Relaxed structures from a DFT study of these cases:
- Cu on Si's site in PtSi (Pnma)
- Cu on Pt's site in PtSi (Pnma)

They can include metastable forms and reference structures, such as a clean host or a free molecule. Learned potentials proposed many of the starting structures, and made any amorphous part.

A periodic cell (CuPt96Si95), relaxed in PBEsol:
192
Lattice="-11.1608 10.8233 0 11.1608 10.8233 0 0 -10.8233 -11.8373" pbc="T T T"
Si 4.602 -4.503 -11.353
Si 4.602 -0.909 -11.353
Si -0.999 6.325 -11.378
Si -0.999 9.91 -11.378
Si -0.985 -8.128 -11.337
Si -0.989 -4.513 -11.34
Si -6.579 -0.903 -11.34
Si -0.989 -0.899 -11.34
Si -6.574 2.707 -11.341
Si -0.985 2.716 -11.337
Si 4.587 2.704 -11.341
Si 4.582 6.315 -11.34
Pt -2.804 -6.303 -10.706
Pt 2.776 -6.315 -10.702
Pt -2.805 -2.706 -10.708
Pt 2.781 -2.706 -10.702
Pt -8.39 0.904 -10.703
Pt -2.804 0.892 -10.706
Pt 2.776 0.903 -10.702
Pt 2.771 4.508 -10.703
Pt -2.81 8.117 -10.679
Pt 2.746 8.117 -10.717
Pt 8.355 0.954 -10.649
Pt -2.806 4.458 -10.649
Pt -0.013 -6.323 -10.02
Pt -5.605 -2.706 -10.021
Pt -0.014 -2.706 -10.022
Pt 5.57 -2.706 -10.022
Pt -5.598 0.903 -10.017
Pt -0.013 0.912 -10.02
Pt 5.56 0.895 -10.017
Pt -5.6 4.516 -10.017
Pt -0.017 4.533 -10.018
Pt 5.562 4.509 -10.017
Pt -0.027 8.117 -10.024
Pt -0.017 11.702 -10.018
Si -3.782 -4.507 -9.384
Si 1.799 -4.509 -9.38
Si -3.782 -0.904 -9.384
Si 1.799 -0.902 -9.38
Si 7.384 -0.89 -9.374
Si -9.365 2.705 -9.376
Si -3.785 2.675 -9.357
Si 1.795 2.707 -9.376
Si 7.376 2.736 -9.357
Si -3.776 6.302 -9.374
Si 1.788 6.317 -9.384
Si 1.788 9.918 -9.384
Si -1.796 -2.706 -8.382
Si 3.789 -2.706 -8.384
Si -7.383 0.903 -8.381
Si -1.793 0.907 -8.384
Si 3.779 0.901 -8.379
Si -7.381 4.51 -8.379
Si -1.798 4.499 -8.364
Si 3.777 4.508 -8.381
Si 9.368 4.505 -8.384
Si -1.801 8.117 -8.374
Si 3.769 8.117 -8.393
Si -1.798 11.736 -8.364
Pt 0.017 -4.507 -7.746
Pt -5.57 -0.901 -7.75
Pt 0.017 -0.904 -7.746
Pt 5.598 -0.902 -7.742
Pt -5.569 2.702 -7.737
Pt 0.013 2.712 -7.741
Pt 5.591 2.71 -7.737
Pt -5.563 6.314 -7.742
Pt 0.012 6.319 -7.738
Pt 5.591 6.313 -7.75
Pt 0.012 9.916 -7.738
Pt 0.013 13.523 -7.741
Pt -2.772 -0.888 -7.082
Pt 2.804 -0.906 -7.061
Pt -8.356 2.709 -7.055
Pt 2.805 2.702 -7.055
Pt -8.357 6.318 -7.061
Pt 2.805 6.313 -7.059
Pt 8.388 6.3 -7.082
Pt 2.805 9.922 -7.059
Pt -2.78 2.69 -7.037
Pt 8.381 2.721 -7.037
Pt -2.774 6.308 -7.045
Pt -2.774 9.926 -7.045
Si 0.999 -2.706 -6.417
Si -4.588 0.891 -6.407
Si 0.981 0.895 -6.415
Si 6.572 0.906 -6.415
Si -10.18 4.517 -6.415
Si -4.589 4.506 -6.415
Si 0.99 4.511 -6.417
Si 6.573 4.52 -6.407
Si -4.584 8.117 -6.421
Si 0.993 8.117 -6.416
Si 6.557 8.117 -6.433
Si 0.99 11.724 -6.417
Si -1.015 -0.936 -5.397
Si -6.572 2.699 -5.413
Si -0.995 2.693 -5.412
Si 4.588 2.713 -5.413
Si -6.569 6.308 -5.422
Si -0.991 6.312 -5.415
Si 4.596 6.315 -5.421
Si 10.145 6.348 -5.397
Si -6.569 9.926 -5.422
Si -0.991 9.923 -5.415
Si 4.596 9.92 -5.421
Si -0.995 13.542 -5.412
Pt 8.342 8.117 -4.874
Pt -2.812 0.864 -4.762
Pt 2.771 0.895 -4.785
Pt -8.389 4.517 -4.785
Pt -2.808 4.494 -4.775
Pt 2.774 4.507 -4.783
Pt 8.349 4.548 -4.762
Pt -8.341 8.117 -4.79
Pt -2.805 8.117 -4.777
Pt 2.78 8.117 -4.784
Pt -2.808 11.741 -4.775
Pt 2.774 11.728 -4.783
Pt 0.055 -2.706 -4.156
Pt -0.023 0.892 -4.1
Pt -5.597 4.506 -4.095
Pt -0.017 4.506 -4.098
Pt 5.571 4.513 -4.102
Pt -5.586 8.117 -4.097
Pt -0.012 8.117 -4.095
Pt 5.573 8.117 -4.11
Pt -5.597 11.729 -4.095
Pt -0.017 11.729 -4.098
Pt 5.571 11.722 -4.102
Pt -0.023 15.343 -4.1
Si 1.786 -0.915 -3.463
Si -3.776 2.682 -3.455
Si 1.796 2.701 -3.462
Si -9.375 6.327 -3.463
Si -3.781 6.307 -3.459
Si 1.802 6.313 -3.46
Si -3.781 9.928 -3.459
Si 1.802 9.922 -3.46
Si 1.796 13.534 -3.462
Si -3.776 13.553 -3.455
Si 7.494 6.411 -3.38
Si 7.494 9.824 -3.38
Si -1.799 4.502 -2.459
Si 3.791 4.512 -2.465
Si -7.376 8.117 -2.463
Si -1.798 8.117 -2.461
Si 3.796 8.117 -2.468
Si -7.384 11.725 -2.466
Si -1.799 11.733 -2.459
Si 3.791 11.723 -2.465
Si 3.777 15.333 -2.466
Si -1.794 0.856 -2.444
Cu 9.334 8.117 -2.447
Si -1.794 15.379 -2.444
Pt 0.021 -0.877 -1.816
Pt 0.013 2.706 -1.822
Pt -5.565 6.311 -1.823
Pt 0.02 6.313 -1.824
Pt 5.587 6.321 -1.844
Pt -5.565 9.924 -1.823
Pt 0.02 9.922 -1.824
Pt 5.587 9.914 -1.844
Pt -5.562 13.538 -1.824
Pt 0.013 13.529 -1.822
Pt 5.599 13.52 -1.824
Pt 0.021 17.112 -1.816
Pt -2.769 2.699 -1.137
Pt 2.803 2.708 -1.141
Pt -2.772 6.311 -1.142
Pt 2.81 6.315 -1.14
Pt -8.349 9.922 -1.145
Pt -2.772 9.923 -1.142
Pt 2.81 9.92 -1.14
Pt -2.769 13.535 -1.137
Pt 2.803 13.527 -1.141
Pt 2.811 17.136 -1.145
Pt 8.309 10.016 -1.042
Pt -2.851 17.042 -1.042
Si 0.991 0.897 -0.503
Si -4.589 4.505 -0.502
Si 0.994 4.508 -0.502
Si -4.591 8.117 -0.501
Si 0.997 8.117 -0.501
Si 6.618 8.117 -0.528
Si -4.589 11.73 -0.502
Si 0.994 11.727 -0.502
Si 6.571 11.726 -0.489
Si -4.59 15.333 -0.489
Si 0.991 15.338 -0.503
Si 0.948 18.941 -0.538

A periodic cell (CuPt95Si96), relaxed in PBEsol:
192
Lattice="-11.1608 10.8233 0 11.1608 10.8233 0 0 -10.8233 -11.8373" pbc="T T T"
Si -0.992 -8.121 -11.338
Si -0.985 -4.513 -11.342
Si 4.593 -4.505 -11.341
Si -6.574 -0.901 -11.342
Si -0.985 -0.899 -11.342
Si 4.593 -0.907 -11.341
Si -6.569 2.707 -11.342
Si -0.992 2.71 -11.338
Si 4.592 2.704 -11.342
Si -0.99 6.322 -11.345
Si 4.587 6.313 -11.342
Si -0.99 9.913 -11.345
Pt -2.806 -6.306 -10.703
Pt 2.776 -6.315 -10.704
Pt -2.802 -2.706 -10.701
Pt 2.778 -2.706 -10.701
Pt -8.389 0.9 -10.703
Pt -2.806 0.894 -10.703
Pt 2.776 0.903 -10.704
Pt 8.351 0.916 -10.688
Pt -2.809 4.496 -10.688
Pt 2.771 4.511 -10.703
Pt -2.802 8.117 -10.688
Pt 2.771 8.117 -10.704
Pt -0.015 -6.323 -10.015
Pt -5.596 -2.706 -10.019
Pt -0.006 -2.706 -10.02
Pt 5.565 -2.706 -10.009
Pt -5.598 0.907 -10.016
Pt -0.015 0.911 -10.015
Pt 5.565 0.894 -10.022
Pt -5.596 4.517 -10.022
Pt -0.02 4.522 -10.02
Pt 5.563 4.505 -10.016
Pt -0.013 8.117 -10.015
Pt -0.02 11.713 -10.02
Si -3.78 -4.505 -9.376
Si 1.802 -4.512 -9.377
Si -3.78 -0.907 -9.376
Si 1.802 -0.899 -9.377
Si 7.384 -0.898 -9.371
Si -9.364 2.704 -9.379
Si -3.782 2.695 -9.374
Si 1.797 2.708 -9.379
Si 7.379 2.716 -9.374
Si -3.777 6.309 -9.371
Si 1.8 6.315 -9.375
Si 1.8 9.92 -9.375
Si -1.787 -2.706 -8.393
Si 3.78 -2.706 -8.375
Si -7.381 0.901 -8.381
Si -1.803 0.883 -8.379
Si 3.783 0.9 -8.381
Si -7.378 4.512 -8.381
Si -1.802 4.496 -8.37
Si 3.78 4.511 -8.381
Si 9.358 4.529 -8.379
Si -1.799 8.117 -8.371
Si 3.785 8.117 -8.38
Si -1.802 11.739 -8.37
Pt 0.01 -4.519 -7.748
Pt -5.561 -0.899 -7.744
Pt 0.01 -0.892 -7.748
Pt 5.597 -0.902 -7.74
Pt -5.566 2.712 -7.742
Pt 0.013 2.719 -7.743
Pt 5.595 2.7 -7.742
Pt -5.564 6.314 -7.74
Pt 0.014 6.319 -7.74
Pt 5.6 6.311 -7.744
Pt 0.014 9.916 -7.74
Pt 0.013 13.516 -7.743
Pt 2.803 -0.901 -7.054
Pt -8.356 2.708 -7.059
Pt 2.805 2.704 -7.059
Pt -8.357 6.313 -7.054
Pt 2.809 6.316 -7.054
Pt 2.809 9.919 -7.054
Pt -2.775 -0.952 -7.042
Pt -2.778 2.669 -7.045
Pt 8.382 2.743 -7.045
Pt -2.775 6.304 -7.048
Pt 8.385 6.364 -7.042
Pt -2.775 9.931 -7.048
Si 0.983 -2.706 -6.425
Si -4.593 0.898 -6.412
Si 0.989 0.909 -6.417
Si 6.573 0.904 -6.415
Si -10.172 4.502 -6.417
Si -4.587 4.508 -6.415
Si 0.99 4.515 -6.416
Si 6.568 4.513 -6.412
Si -4.59 8.117 -6.414
Si 0.999 8.117 -6.413
Si 6.595 8.117 -6.414
Si 0.99 11.72 -6.416
Si -0.975 -0.878 -5.426
Si -6.572 2.71 -5.422
Si -0.997 2.709 -5.419
Si 4.588 2.702 -5.422
Si -6.573 6.313 -5.418
Si -0.99 6.314 -5.418
Si 4.599 6.309 -5.421
Si 10.185 6.289 -5.426
Si -6.573 9.922 -5.418
Si -0.99 9.921 -5.418
Si 4.599 9.926 -5.421
Si -0.997 13.526 -5.419
Cu 8.412 8.117 -4.854
Pt -2.809 0.824 -4.774
Pt 2.778 0.898 -4.784
Pt -8.383 4.513 -4.784
Pt -2.806 4.486 -4.779
Pt 2.774 4.51 -4.786
Pt 8.352 4.587 -4.774
Pt -8.408 8.117 -4.778
Pt -2.806 8.117 -4.781
Pt 2.794 8.117 -4.777
Pt -2.806 11.749 -4.779
Pt 2.774 11.725 -4.786
Pt -0.072 -2.706 -4.129
Pt -0.016 0.925 -4.095
Pt -5.591 4.51 -4.096
Pt -0.016 4.515 -4.093
Pt 5.562 4.491 -4.095
Pt -5.603 8.117 -4.097
Pt -0.009 8.117 -4.096
Pt 5.624 8.117 -4.131
Pt -5.591 11.725 -4.096
Pt -0.016 11.72 -4.093
Pt 5.562 11.744 -4.095
Pt -0.016 15.31 -4.095
Si 1.79 -0.901 -3.461
Si -3.775 2.673 -3.464
Si 1.803 2.706 -3.459
Si -9.371 6.313 -3.461
Si -3.779 6.308 -3.461
Si 1.804 6.314 -3.459
Si 7.393 6.391 -3.461
Si 7.393 9.844 -3.461
Si -3.779 9.927 -3.461
Si 1.804 9.921 -3.459
Si 1.803 13.529 -3.459
Si -3.775 13.562 -3.464
Si -1.803 0.899 -2.454
Si -1.801 4.51 -2.461
Si 3.783 4.51 -2.462
Si -7.387 8.117 -2.462
Si -1.798 8.117 -2.464
Si 3.797 8.117 -2.474
Si 9.282 8.117 -2.546
Si -7.381 11.721 -2.464
Si -1.801 11.725 -2.461
Si 3.783 11.725 -2.462
Si -1.803 15.336 -2.454
Si 3.78 15.337 -2.464
Pt 0.001 -0.905 -1.837
Pt 0.017 2.707 -1.82
Pt -5.565 6.314 -1.824
Pt 0.018 6.313 -1.824
Pt 5.604 6.319 -1.829
Pt -5.565 9.921 -1.824
Pt 0.018 9.922 -1.824
Pt 5.604 9.916 -1.829
Pt -5.564 13.53 -1.822
Pt 0.017 13.528 -1.82
Pt 5.597 13.528 -1.822
Pt 0.001 17.14 -1.837
Pt -2.775 2.712 -1.136
Pt 2.806 2.704 -1.14
Pt -2.774 6.316 -1.138
Pt 2.816 6.317 -1.14
Pt -8.364 9.922 -1.138
Pt -2.774 9.918 -1.138
Pt 2.816 9.918 -1.14
Pt 8.384 9.92 -1.117
Pt -2.775 13.523 -1.136
Pt 2.806 13.531 -1.14
Pt -2.777 17.138 -1.117
Pt 2.797 17.136 -1.138
Si 0.985 0.893 -0.504
Si -4.59 4.511 -0.5
Si 0.993 4.51 -0.499
Si -4.59 8.117 -0.501
Si 0.999 8.117 -0.506
Si 6.574 8.117 -0.484
Si -4.59 11.724 -0.5
Si 0.993 11.725 -0.499
Si 6.582 11.72 -0.507
Si -4.579 15.338 -0.507
Si 0.985 15.342 -0.504
Si 0.982 18.941 -0.508
